Relaxed structures: amorphous Al0.5Sr0.5O0.91N0.23 on GaN

The learned potential PET-MAD made the insulator by melting and quenching. DFT then relaxed each cell, the stacks only partly.

A periodic stack with two interfaces, and hydrogen caps where the channel is cut (Al28Ga120H18N134O58Sr28), relaxed in r2SCAN:
386
Lattice="9.5674 5.5237 0 -9.5674 5.5237 0 0 0 50.3305" pbc="T T T"
Ga -1.584 2.773 0.045
Ga 3.197 5.536 0.036
Ga 9.542 5.524 0.049
Ga 0.032 5.529 0.103
Ga 4.805 2.777 0.328
N 0.017 1.858 0.634
N -4.793 4.639 0.614
N -6.374 7.356 0.61
N -3.147 7.383 0.591
N 0.014 7.376 0.599
N 3.23 7.387 0.62
N -1.611 10.101 0.618
N 1.603 10.106 0.637
N -3.175 1.877 0.668
N -1.577 4.619 0.668
N 1.61 4.603 0.702
N 4.79 4.62 0.653
Ga -1.603 10.118 2.55
Ga -3.19 1.845 2.584
Ga -0.003 1.843 2.59
Ga -4.788 4.604 2.564
Ga -1.593 4.6 2.603
Ga 1.596 4.603 2.618
Ga 4.789 4.63 2.617
Ga -6.395 7.35 2.608
Ga -3.156 7.359 2.589
Ga 0.001 7.378 2.562
Ga 3.195 7.378 2.572
Ga 1.596 10.119 2.575
N 0 0 3.237
N -4.784 2.762 3.237
N -1.595 2.762 3.237
N 1.595 2.762 3.237
N 4.784 2.762 3.237
N -6.378 5.524 3.237
N -3.189 5.524 3.237
N 0 5.524 3.237
N 3.189 5.524 3.237
N 6.378 5.524 3.237
N -1.595 8.286 3.237
N 1.595 8.286 3.237
Ga 0 0 5.194
Ga -4.784 2.762 5.194
Ga -1.595 2.762 5.194
Ga 1.595 2.762 5.194
Ga 4.784 2.762 5.194
Ga -6.378 5.524 5.194
Ga -3.189 5.524 5.194
Ga 0 5.524 5.194
Ga 3.189 5.524 5.194
Ga 6.378 5.524 5.194
Ga -1.595 8.286 5.194
Ga 1.595 8.286 5.194
N -3.189 1.841 5.835
N 0 1.841 5.835
N 3.189 1.841 5.835
N -7.973 4.603 5.835
N -4.784 4.603 5.835
N -1.595 4.603 5.835
N 1.595 4.603 5.835
N 4.784 4.603 5.835
N 7.973 4.603 5.835
N -3.189 7.365 5.835
N 0 7.365 5.835
N 3.189 7.365 5.835
Ga -3.189 1.841 7.791
Ga 0 1.841 7.791
Ga 3.189 1.841 7.791
Ga -7.973 4.603 7.791
Ga -4.784 4.603 7.791
Ga -1.595 4.603 7.791
Ga 1.595 4.603 7.791
Ga 4.784 4.603 7.791
Ga 7.973 4.603 7.791
Ga -3.189 7.365 7.791
Ga 0 7.365 7.791
Ga 3.189 7.365 7.791
N 0 0 8.432
N -4.784 2.762 8.432
N -1.595 2.762 8.432
N 1.595 2.762 8.432
N 4.784 2.762 8.432
N -6.378 5.524 8.432
N -3.189 5.524 8.432
N 0 5.524 8.432
N 3.189 5.524 8.432
N 6.378 5.524 8.432
N -1.595 8.286 8.432
N 1.595 8.286 8.432
Ga 0 0 10.389
Ga -4.784 2.762 10.389
Ga -1.595 2.762 10.389
Ga 1.595 2.762 10.389
Ga 4.784 2.762 10.389
Ga -6.378 5.524 10.389
Ga -3.189 5.524 10.389
Ga 0 5.524 10.389
Ga 3.189 5.524 10.389
Ga 6.378 5.524 10.389
Ga -1.595 8.286 10.389
Ga 1.595 8.286 10.389
N -3.189 1.841 11.029
N 0 1.841 11.029
N 3.189 1.841 11.029
N -7.973 4.603 11.029
N -4.784 4.603 11.029
N -1.595 4.603 11.029
N 1.595 4.603 11.029
N 4.784 4.603 11.029
N 7.973 4.603 11.029
N -3.189 7.365 11.029
N 0 7.365 11.029
N 3.189 7.365 11.029
H -3.189 1.841 12.049
H 0 1.841 12.049
H 3.189 1.841 12.049
H -7.973 4.603 12.049
H -1.595 4.603 12.049
H 4.784 4.603 12.049
H -3.189 7.365 12.049
H 0 7.365 12.049
H 3.189 7.365 12.049
H -3.189 1.841 16.009
H 0 1.841 16.009
H 3.189 1.841 16.009
H -7.973 4.603 16.009
H -1.595 4.603 16.009
H 4.784 4.603 16.009
H -3.189 7.365 16.009
H 0 7.365 16.009
H 3.189 7.365 16.009
N -3.189 1.841 17.029
N 0 1.841 17.029
N 3.189 1.841 17.029
N -7.973 4.603 17.029
N -4.784 4.603 17.029
N -1.595 4.603 17.029
N 1.595 4.603 17.029
N 4.784 4.603 17.029
N 7.973 4.603 17.029
N -3.189 7.365 17.029
N 0 7.365 17.029
N 3.189 7.365 17.029
Ga 0 0 17.669
Ga -4.784 2.762 17.669
Ga -1.595 2.762 17.669
Ga 1.595 2.762 17.669
Ga 4.784 2.762 17.669
Ga -6.378 5.524 17.669
Ga -3.189 5.524 17.669
Ga 0 5.524 17.669
Ga 3.189 5.524 17.669
Ga 6.378 5.524 17.669
Ga -1.595 8.286 17.669
Ga 1.595 8.286 17.669
N 0 0 19.626
N -4.784 2.762 19.626
N -1.595 2.762 19.626
N 1.595 2.762 19.626
N 4.784 2.762 19.626
N -6.378 5.524 19.626
N -3.189 5.524 19.626
N 0 5.524 19.626
N 3.189 5.524 19.626
N 6.378 5.524 19.626
N -1.595 8.286 19.626
N 1.595 8.286 19.626
Ga -3.189 1.841 20.266
Ga 0 1.841 20.266
Ga 3.189 1.841 20.266
Ga -7.973 4.603 20.266
Ga -4.784 4.603 20.266
Ga -1.595 4.603 20.266
Ga 1.595 4.603 20.266
Ga 4.784 4.603 20.266
Ga 7.973 4.603 20.266
Ga -3.189 7.365 20.266
Ga 0 7.365 20.266
Ga 3.189 7.365 20.266
N -3.189 1.841 22.223
N 0 1.841 22.223
N 3.189 1.841 22.223
N -7.973 4.603 22.223
N -4.784 4.603 22.223
N -1.595 4.603 22.223
N 1.595 4.603 22.223
N 4.784 4.603 22.223
N 7.973 4.603 22.223
N -3.189 7.365 22.223
N 0 7.365 22.223
N 3.189 7.365 22.223
Ga 0 0 22.863
Ga -4.784 2.762 22.863
Ga -1.595 2.762 22.863
Ga 1.595 2.762 22.863
Ga 4.784 2.762 22.863
Ga -6.378 5.524 22.863
Ga -3.189 5.524 22.863
Ga 0 5.524 22.863
Ga 3.189 5.524 22.863
Ga 6.378 5.524 22.863
Ga -1.595 8.286 22.863
Ga 1.595 8.286 22.863
N 0 0 24.82
N -4.784 2.762 24.82
N -1.595 2.762 24.82
N 1.595 2.762 24.82
N 4.784 2.762 24.82
N -6.378 5.524 24.82
N -3.189 5.524 24.82
N 0 5.524 24.82
N 3.189 5.524 24.82
N 6.378 5.524 24.82
N -1.595 8.286 24.82
N 1.595 8.286 24.82
Ga 0.028 1.82 25.423
Ga -1.595 4.647 25.44
Ga 6.343 7.348 25.403
Ga -4.79 4.607 25.477
Ga 1.593 4.605 25.468
Ga 4.777 4.599 25.47
Ga -6.38 7.354 25.496
Ga -3.187 7.374 25.49
Ga 0.001 7.379 25.508
Ga 3.181 7.375 25.513
Ga -1.592 10.109 25.453
Ga 1.607 10.115 25.483
N -0.018 1.817 27.404
N 3.143 1.823 27.447
N -4.773 4.603 27.398
N 1.569 4.603 27.402
N 4.771 4.612 27.413
N 6.346 7.347 27.359
N -3.2 7.359 27.435
N -1.602 10.058 27.359
N 1.609 10.088 27.398
N -1.598 4.636 27.49
N -0.006 7.358 27.479
N 3.188 7.387 27.498
Ga -1.627 2.76 27.596
Ga 6.408 5.486 27.99
Ga -0.006 10.963 28.043
Ga -4.765 2.792 28.109
Ga 1.569 2.763 28.076
Ga 4.737 2.768 28.069
Ga -3.247 5.538 28.093
Ga 0.032 5.539 28.123
Ga 3.177 5.518 28.061
Ga -6.384 5.485 28.165
Ga -1.614 8.26 28.168
Ga 1.578 8.291 28.181
O 6.719 5.576 29.777
O -4.383 2.911 29.909
O 1.274 2.995 29.892
O 3.015 5.419 29.873
O -4.782 8.204 29.874
N -0.021 10.841 29.877
N -6.38 5.175 30.003
O -3.419 5.638 29.988
O 0.196 5.646 30.043
O 1.302 8.328 30.097
N -1.693 8.182 30.156
Al -1.579 10.089 30.543
Al 1.642 4.612 30.595
Al -3.412 7.395 30.587
Al 1.514 10.141 30.607
Al -4.799 4.479 30.689
Sr -0.886 1.882 30.758
Al -0.035 7.313 30.891
Sr 4.859 6.27 31.221
Sr -6.503 7.263 31.66
O 2.069 4.182 32.222
O 7.796 5.141 32.184
O -8.057 5.028 32.281
O -3.838 7.327 32.268
O -4.521 4.394 32.406
Sr -2.07 4.892 32.382
N -0.074 7.079 32.681
O -0.48 2.881 32.83
O 4.253 6.893 33.336
Sr -2.084 8.55 33.312
Sr 2.368 8.567 33.404
Al 1.012 3.535 33.496
Sr -0.151 0.488 33.932
O 2.029 2.169 34.064
Al -0.352 6.284 34.378
Sr -4.452 6.199 34.498
O 0.835 4.897 34.65
Sr 3.323 5.239 34.682
N -2.028 5.57 34.652
Sr -3.903 2.586 34.922
O -7.622 4.971 35.19
O -2.963 8.889 35.47
Al 2.074 1.231 35.645
O 7.444 6.446 35.635
O -0.195 7.651 35.705
O -5.13 4.41 36.009
N 2.857 7.457 36.007
Al 6.602 4.986 36.279
Al 2.797 9.395 36.324
O 4.941 5.491 36.491
O -6.019 7.092 36.532
N 0.561 1.667 36.556
Sr -0.556 4.057 36.577
Al -1.692 8.322 36.617
Al 1.21 7.413 36.904
Al -0.94 0.798 37.12
Al 4.152 6.857 37.283
N -1.499 10.046 37.382
O -4.147 2.504 37.637
Sr -4.333 5.811 37.823
O 1.728 8.999 37.76
O -2.192 7.249 37.924
N 0.489 6.199 38.108
Sr 2.163 1.984 38.54
O -2.17 4.523 38.528
O -1.474 1.76 38.562
Al -2.844 2.852 38.759
O 3.447 6.477 38.847
Al -1.25 6.069 38.91
Al 1.842 5.881 39.327
Sr -0.239 8.993 39.266
O 2.074 4.167 39.646
O -6.033 5.67 39.691
Sr 3.423 8.72 39.925
O -3.603 2.732 40.328
Sr 5.134 5.91 40.746
N -1.303 6.481 40.708
O 1.566 6.965 40.814
O 0.881 10.455 40.767
Sr -0.758 1.379 41.073
Al -7.117 5.736 41.127
O 1.905 1.895 41.26
Al 2.293 3.619 41.317
Sr -2.872 4.614 41.702
Al 0.202 6.124 41.692
Sr -3.42 8.388 41.8
O 3.878 4.085 41.923
O 7.186 5.172 41.998
O 1.048 4.564 42.179
N -6.478 4.61 42.494
O 4.289 7.142 42.608
Sr 0.731 8.955 42.672
O -1.433 2.908 42.834
O -4.021 6.53 42.877
O 0.146 6.707 43.397
Al 3.839 8.629 43.376
Al -5.208 5.55 43.599
Sr 2.629 5.759 43.638
Sr 6.511 7.128 43.762
O -4.233 3.949 43.865
Sr -0.343 4.358 44.298
N 2.687 8.196 44.806
N -5.98 5.786 45.248
Al -7.108 4.392 45.254
O -3.316 2.013 46.149
O 1.688 4.879 46.123
O -1.5 5.08 46.257
O 1.046 10.221 46.257
Sr -4.012 4.61 46.352
Sr 0.056 7.105 46.631
Sr 2.233 1.607 46.692
Sr 3.726 7.012 46.967
Sr 7.915 4.732 47.123
Al -3.09 1.952 47.88
Al 1.633 4.614 47.855
Al -1.509 4.679 47.931
Al 1.466 10.043 47.997
O -1.39 8.258 48.288
O -4.535 2.882 48.444
O -6.665 5.471 48.417
N 6.306 5.771 48.409
O 1.681 8.349 48.394
O -1.683 2.961 48.47
O 1.704 2.999 48.502
O 0.07 5.298 48.526
O -2.944 5.469 48.518
O 2.914 5.524 48.575
O 0.109 10.98 48.566
Ga -1.548 8.3 50.101
Ga 6.388 5.552 50.213
Ga -4.745 2.8 50.277
Ga 1.598 2.784 50.324
Ga -6.39 5.507 50.255
Ga -3.188 5.525 50.304
Ga 1.625 8.251 50.277

A periodic stack with two interfaces, and hydrogen caps where the channel is cut (Al28Ga120H18N134O58Sr28), relaxed in r2SCAN:
386
Lattice="9.5674 5.5237 0 -9.5674 5.5237 0 0 0 49.4403" pbc="T T T"
Ga -1.624 2.81 0.069
Ga -0.043 5.542 0.126
Ga -6.39 5.613 0.063
Ga 6.333 5.587 0.098
Ga -1.636 8.332 0.146
Ga 1.521 8.311 0.074
N -3.27 1.911 0.636
N 3.192 1.945 0.618
N 4.726 4.648 0.6
N -8.027 4.656 0.576
N -3.227 7.379 0.633
N 3.143 7.407 0.616
N 0.008 1.895 0.657
N -1.638 4.647 0.668
N -4.812 4.65 0.655
N 1.57 4.657 0.672
N 7.947 4.655 0.698
N -0.048 7.393 0.704
Ga 0.007 1.849 2.59
Ga -3.209 1.857 2.581
Ga 3.193 1.864 2.571
Ga -7.982 4.615 2.575
Ga -4.781 4.601 2.577
Ga -1.609 4.609 2.607
Ga 1.598 4.606 2.605
Ga 4.77 4.602 2.574
Ga 7.975 4.615 2.623
Ga -3.206 7.357 2.583
Ga -0.004 7.367 2.639
Ga 3.195 7.371 2.572
N 0 0 3.237
N -4.784 2.762 3.237
N -1.595 2.762 3.237
N 1.595 2.762 3.237
N 4.784 2.762 3.237
N -6.378 5.524 3.237
N -3.189 5.524 3.237
N 0 5.524 3.237
N 3.189 5.524 3.237
N 6.378 5.524 3.237
N -1.595 8.286 3.237
N 1.595 8.286 3.237
Ga 0 0 5.194
Ga -4.784 2.762 5.194
Ga -1.595 2.762 5.194
Ga 1.595 2.762 5.194
Ga 4.784 2.762 5.194
Ga -6.378 5.524 5.194
Ga -3.189 5.524 5.194
Ga 0 5.524 5.194
Ga 3.189 5.524 5.194
Ga 6.378 5.524 5.194
Ga -1.595 8.286 5.194
Ga 1.595 8.286 5.194
N -3.189 1.841 5.835
N 0 1.841 5.835
N 3.189 1.841 5.835
N -7.973 4.603 5.835
N -4.784 4.603 5.835
N -1.595 4.603 5.835
N 1.595 4.603 5.835
N 4.784 4.603 5.835
N 7.973 4.603 5.835
N -3.189 7.365 5.835
N 0 7.365 5.835
N 3.189 7.365 5.835
Ga -3.189 1.841 7.791
Ga 0 1.841 7.791
Ga 3.189 1.841 7.791
Ga -7.973 4.603 7.791
Ga -4.784 4.603 7.791
Ga -1.595 4.603 7.791
Ga 1.595 4.603 7.791
Ga 4.784 4.603 7.791
Ga 7.973 4.603 7.791
Ga -3.189 7.365 7.791
Ga 0 7.365 7.791
Ga 3.189 7.365 7.791
N 0 0 8.432
N -4.784 2.762 8.432
N -1.595 2.762 8.432
N 1.595 2.762 8.432
N 4.784 2.762 8.432
N -6.378 5.524 8.432
N -3.189 5.524 8.432
N 0 5.524 8.432
N 3.189 5.524 8.432
N 6.378 5.524 8.432
N -1.595 8.286 8.432
N 1.595 8.286 8.432
Ga 0 0 10.389
Ga -4.784 2.762 10.389
Ga -1.595 2.762 10.389
Ga 1.595 2.762 10.389
Ga 4.784 2.762 10.389
Ga -6.378 5.524 10.389
Ga -3.189 5.524 10.389
Ga 0 5.524 10.389
Ga 3.189 5.524 10.389
Ga 6.378 5.524 10.389
Ga -1.595 8.286 10.389
Ga 1.595 8.286 10.389
N -3.189 1.841 11.029
N 0 1.841 11.029
N 3.189 1.841 11.029
N -7.973 4.603 11.029
N -4.784 4.603 11.029
N -1.595 4.603 11.029
N 1.595 4.603 11.029
N 4.784 4.603 11.029
N 7.973 4.603 11.029
N -3.189 7.365 11.029
N 0 7.365 11.029
N 3.189 7.365 11.029
H -3.189 1.841 12.049
H 0 1.841 12.049
H 3.189 1.841 12.049
H -7.973 4.603 12.049
H -1.595 4.603 12.049
H 4.784 4.603 12.049
H -3.189 7.365 12.049
H 0 7.365 12.049
H 3.189 7.365 12.049
H -3.189 1.841 16.009
H 0 1.841 16.009
H 3.189 1.841 16.009
H -7.973 4.603 16.009
H -1.595 4.603 16.009
H 4.784 4.603 16.009
H -3.189 7.365 16.009
H 0 7.365 16.009
H 3.189 7.365 16.009
N -3.189 1.841 17.029
N 0 1.841 17.029
N 3.189 1.841 17.029
N -7.973 4.603 17.029
N -4.784 4.603 17.029
N -1.595 4.603 17.029
N 1.595 4.603 17.029
N 4.784 4.603 17.029
N 7.973 4.603 17.029
N -3.189 7.365 17.029
N 0 7.365 17.029
N 3.189 7.365 17.029
Ga 0 0 17.669
Ga -4.784 2.762 17.669
Ga -1.595 2.762 17.669
Ga 1.595 2.762 17.669
Ga 4.784 2.762 17.669
Ga -6.378 5.524 17.669
Ga -3.189 5.524 17.669
Ga 0 5.524 17.669
Ga 3.189 5.524 17.669
Ga 6.378 5.524 17.669
Ga -1.595 8.286 17.669
Ga 1.595 8.286 17.669
N 0 0 19.626
N -4.784 2.762 19.626
N -1.595 2.762 19.626
N 1.595 2.762 19.626
N 4.784 2.762 19.626
N -6.378 5.524 19.626
N -3.189 5.524 19.626
N 0 5.524 19.626
N 3.189 5.524 19.626
N 6.378 5.524 19.626
N -1.595 8.286 19.626
N 1.595 8.286 19.626
Ga -3.189 1.841 20.266
Ga 0 1.841 20.266
Ga 3.189 1.841 20.266
Ga -7.973 4.603 20.266
Ga -4.784 4.603 20.266
Ga -1.595 4.603 20.266
Ga 1.595 4.603 20.266
Ga 4.784 4.603 20.266
Ga 7.973 4.603 20.266
Ga -3.189 7.365 20.266
Ga 0 7.365 20.266
Ga 3.189 7.365 20.266
N -3.189 1.841 22.223
N 0 1.841 22.223
N 3.189 1.841 22.223
N -7.973 4.603 22.223
N -4.784 4.603 22.223
N -1.595 4.603 22.223
N 1.595 4.603 22.223
N 4.784 4.603 22.223
N 7.973 4.603 22.223
N -3.189 7.365 22.223
N 0 7.365 22.223
N 3.189 7.365 22.223
Ga 0 0 22.863
Ga -4.784 2.762 22.863
Ga -1.595 2.762 22.863
Ga 1.595 2.762 22.863
Ga 4.784 2.762 22.863
Ga -6.378 5.524 22.863
Ga -3.189 5.524 22.863
Ga 0 5.524 22.863
Ga 3.189 5.524 22.863
Ga 6.378 5.524 22.863
Ga -1.595 8.286 22.863
Ga 1.595 8.286 22.863
N 0 0 24.82
N -4.784 2.762 24.82
N -1.595 2.762 24.82
N 1.595 2.762 24.82
N 4.784 2.762 24.82
N -6.378 5.524 24.82
N -3.189 5.524 24.82
N 0 5.524 24.82
N 3.189 5.524 24.82
N 6.378 5.524 24.82
N -1.595 8.286 24.82
N 1.595 8.286 24.82
Ga 1.597 4.601 25.414
Ga 4.79 4.607 25.411
Ga -6.375 7.334 25.442
Ga 6.364 7.351 25.44
Ga 0.045 1.826 25.483
Ga -7.961 4.596 25.508
Ga -4.784 4.599 25.498
Ga -1.601 4.628 25.451
Ga 3.19 7.341 25.533
Ga -3.212 7.367 25.505
Ga 0.013 7.368 25.455
Ga -1.576 10.128 25.456
N 1.584 4.573 27.297
N 4.872 4.619 27.297
N -6.351 7.192 27.341
N -4.718 4.509 27.419
N 0.027 7.327 27.396
N 6.446 7.308 27.42
N -1.495 10.1 27.375
N 1.641 10.051 27.443
N 0.118 1.845 27.538
N -1.598 4.61 27.453
N -3.252 7.371 27.513
N 3.222 7.233 27.565
Ga -1.529 2.745 27.734
Ga -1.582 8.253 27.943
Ga 4.605 2.836 28.014
Ga 6.455 5.436 27.991
Ga 0.062 5.472 27.995
Ga 1.843 2.811 28.081
Ga 3.222 5.26 28.111
Ga 1.63 8.223 28.105
Ga 4.835 8.203 28.12
Ga -6.307 5.401 28.178
Ga -9.481 5.475 28.206
Ga -3.216 5.51 28.179
N 3.249 3.631 29.327
O 6.6 5.129 29.789
O 0.284 5.564 29.811
O -1.401 8.176 29.827
O -4.449 2.686 29.947
N -6.247 5.06 30.03
O -3.354 5.462 30.022
O 1.413 8.2 30.055
N 0.07 10.807 30.081
Al -0.037 7.152 30.433
Al -1.491 9.899 30.486
Al -4.624 4.359 30.601
Al 1.679 10.056 30.655
Sr -4.145 8.089 31.188
Sr 1.655 3.87 31.475
Sr 6.664 6.928 31.483
O -0.455 6.878 32.104
Sr 3.012 7.68 32.16
N -1.955 9.806 32.223
O -4.251 3.945 32.322
O 1.879 9.938 32.399
O -0.335 2.79 32.543
O 3.581 2.858 32.582
Sr -1.944 4.737 32.873
Al -1.514 8.195 32.898
Sr -0.031 0.272 32.973
O 5.056 6.826 33.226
O -2.959 7.212 33.249
N 1.991 5.751 33.452
Sr -5.915 6.046 33.574
Al 0.39 6.518 33.771
Al -4.248 2.917 33.908
Sr 4.193 4.594 34.072
O -0.303 8.15 34.215
O -2.752 3.097 34.774
Sr 0.785 3.338 34.82
O -5.536 3.677 34.774
O -0.631 5.536 34.835
O 0.265 0.294 35.282
Sr 1.735 8.796 35.443
N 2.758 1.655 35.626
Sr -2.355 7.784 35.667
Sr -1.712 1.047 36.447
O 5.092 3.338 36.494
Al -8.006 6.054 36.476
Al -0.387 5.755 36.65
Sr -3.878 4.303 36.715
O 0.681 7.152 36.976
Al -5.745 7.701 36.99
O -1.948 9.63 37.136
N 0.539 4.379 37.263
O -2.04 6.039 37.27
N -7.489 4.571 37.456
O 0.574 1.413 37.736
Al 6.005 4.127 37.834
Sr 2.789 5.696 37.78
O 5.627 5.829 37.991
Al 1.167 3.022 38.132
O 2.913 3.217 38.11
O -5.191 6.366 38.083
O -2.87 2.719 38.266
Sr -0.055 8.983 38.447
Al -6.387 5.163 38.777
Al 6.719 6.667 39.136
O 5.726 3.409 39.425
Al 0.483 1.021 39.544
O -5.198 4.01 39.514
Sr -3.105 6.611 39.496
Al -3.541 3.43 39.795
N 8.33 5.957 39.763
O 0.793 2.77 39.918
Sr 0.005 5.121 39.877
O -7.464 5.888 40.079
O 2.597 5.423 40.158
O -0.715 7.473 40.328
Sr 3.39 3.16 40.368
N -2.268 4.368 40.62
O 5.865 7.3 40.577
Sr 3.42 7.532 41.037
Sr 7.038 4.393 41.206
Sr -1.532 2.231 41.952
Al -0.435 7.328 42.039
O -3.814 6.321 42.087
Al -2.603 5.046 42.254
Sr -6.087 5.87 42.651
O -1.079 5.824 42.847
O -1.468 8.508 42.8
N 1.186 7.025 42.879
O 3.253 9.064 42.883
O 7.933 5.654 43.181
O -2.711 3.86 43.542
Sr 3.033 4.94 43.56
O 3.778 2.648 43.65
O 5.094 6.099 43.715
Al 1.876 8.444 43.755
Al -1.029 9.694 43.999
Al 0.21 6.052 44.167
Sr -3.294 7.383 44.183
O 0.712 9.728 44.234
Al 6.639 5.774 44.429
Sr -4.63 2.893 44.536
N 1.022 4.706 45.103
N 7.114 4.148 45.223
O -5.197 5.409 45.296
O 2.554 7.865 45.288
O -0.784 6.952 45.362
O -2.357 1.58 45.453
Sr -1.65 4.128 45.848
Sr 3.379 2.254 46.049
Sr -8.05 4.728 46.399
Al 1.392 4.776 46.858
Al 2.882 7.51 46.94
Al -2.88 9.357 46.944
Al -1.761 1.08 47.014
Al -4.945 4.892 46.966
Al -0.333 7.278 46.996
N -5.323 3.093 47.443
O -0.265 0.238 47.548
O 5.184 3.038 47.494
O -3.336 5.333 47.545
O 2.798 5.805 47.513
O 1.713 3.211 47.602
O 1.225 8.093 47.601
O -1.628 2.664 47.722
O 6.596 5.464 47.708
O -0.028 5.637 47.681
O -6.287 5.843 47.684
O -1.574 8.319 47.709
Ga 4.804 2.816 49.323
Ga -4.853 2.852 49.276
Ga -0.074 0.084 49.398
Ga 1.578 2.831 49.398
Ga -3.217 5.538 49.372
Ga 3.131 5.573 49.416
